Relaxed crystal structures

ZrSn2Se6 (I4/mmm), relaxed in r2SCAN+rVV10:
{"group": "I4/mmm", "cell": {"a": 4.19, "c": 25.643}, "sites": [["Zr", "2a", 0, 0, 0], ["Sn", "4e", 0, 0, 0.1928], ["Se", "4e", 0, 0, 0.2991], ["Se", "8g", 0, 0.5, 0.0708]]}

ZrSn2Se6 (P-31m), relaxed in r2SCAN+rVV10:
{"group": "P-31m", "cell": {"a": 6.633, "c": 6.295}, "sites": [["Zr", "1a", 0, 0, 0], ["Sn", "2c", "1/3", "2/3", 0], ["Se", "6k", 0.3348, 0, 0.2503]]}

ZrSn2Se6 (P-3m1), relaxed in r2SCAN+rVV10:
{"group": "P-3m1", "cell": {"a": 3.813, "c": 18.647}, "sites": [["Zr", "1a", 0, 0, 0], ["Sn", "2c", 0, 0, 0.3327], ["Se", "2d", "1/3", "2/3", 0.0836], ["Se", "2d", "1/3", "2/3", 0.4174], ["Se", "2d", "1/3", "2/3", 0.7521]]}

ZrSn2Se6 (C2/m), relaxed in r2SCAN+rVV10:
{"group": "C2/m", "cell": {"a": 19.95, "b": 3.807, "c": 6.238, "beta": 88.57}, "sites": [["Zr", "2a", 0, 0, 0], ["Sn", "4i", 0.3336, 0, -0.0015], ["Se", "4i", 0.11, 0, 0.2531], ["Se", "4i", 0.4444, 0, 0.2537], ["Se", "4i", 0.7773, 0, 0.2515]]}

ZrSn2Se6 (P21/m), relaxed in r2SCAN+rVV10:
{"group": "P2_1/m", "cell": {"a": 11.112, "b": 3.829, "c": 22.942, "beta": 97.37}, "sites": [["Zr", "2e", 0.8906, 0.25, 0.0641], ["Zr", "2e", 0.3923, 0.25, 0.0633], ["Sn", "2e", 0.6631, 0.75, 0.3754], ["Sn", "2e", 0.3685, 0.25, 0.3481], ["Sn", "2e", 0.9638, 0.25, 0.4088], ["Sn", "2e", 0.0718, 0.75, 0.3123], ["Se", "2e", 0.1312, 0.25, 0.0222], ["Se", "2e", 0.6316, 0.25, 0.0231], ["Se", "2e", 0.9824, 0.25, 0.8669], ["Se", "2e", 0.4821, 0.25, 0.8672], ["Se", "2e", 0.1926, 0.25, 0.8627], ["Se", "2e", 0.6926, 0.25, 0.8654], ["Se", "2e", 0.8528, 0.75, 0.4653], ["Se", "2e", 0.185, 0.25, 0.2578], ["Se", "2e", 0.5568, 0.25, 0.4354], ["Se", "2e", 0.4765, 0.75, 0.2893], ["Se", "2e", 0.7722, 0.25, 0.3185], ["Se", "2e", 0.2568, 0.75, 0.4042]]}

ZrSn2Se6 (C2/c), relaxed in r2SCAN+rVV10:
{"group": "C2/c", "cell": {"a": 12.861, "b": 11.626, "c": 6.906, "beta": 100.39}, "sites": [["Zr", "4e", 0, 0.8877, 0.25], ["Sn", "8f", 0.3118, 0.0796, 0.1672], ["Se", "8f", 0.1078, 0.0782, 0.1199], ["Se", "8f", 0.3685, 0.2539, 0.3792], ["Se", "8f", 0.3851, 0.1005, 0.852]]}

ZrSn2Se6 (R-3m), relaxed in r2SCAN+rVV10:
{"group": "R-3m", "cell": {"a": 3.812, "c": 56.242}, "sites": [["Zr", "3a", 0, 0, 0], ["Sn", "6c", 0, 0, 0.1102], ["Se", "6c", 0, 0, 0.6944], ["Se", "6c", 0, 0, 0.4154], ["Se", "6c", 0, 0, 0.8049]]}

ZrSn2Se6 (P3m1), relaxed in r2SCAN+rVV10:
{"group": "P3m1", "cell": {"a": 3.813, "c": 18.757}, "sites": [["Zr", "1c", "2/3", "1/3", 0], ["Sn", "1a", 0, 0, 0.3362], ["Sn", "1a", 0, 0, 0.6687], ["Se", "1b", "1/3", "2/3", 0.0831], ["Se", "1a", 0, 0, 0.9171], ["Se", "1c", "2/3", "1/3", 0.252], ["Se", "1b", "1/3", "2/3", 0.4205], ["Se", "1c", "2/3", "1/3", 0.5845], ["Se", "1b", "1/3", "2/3", 0.7529]]}
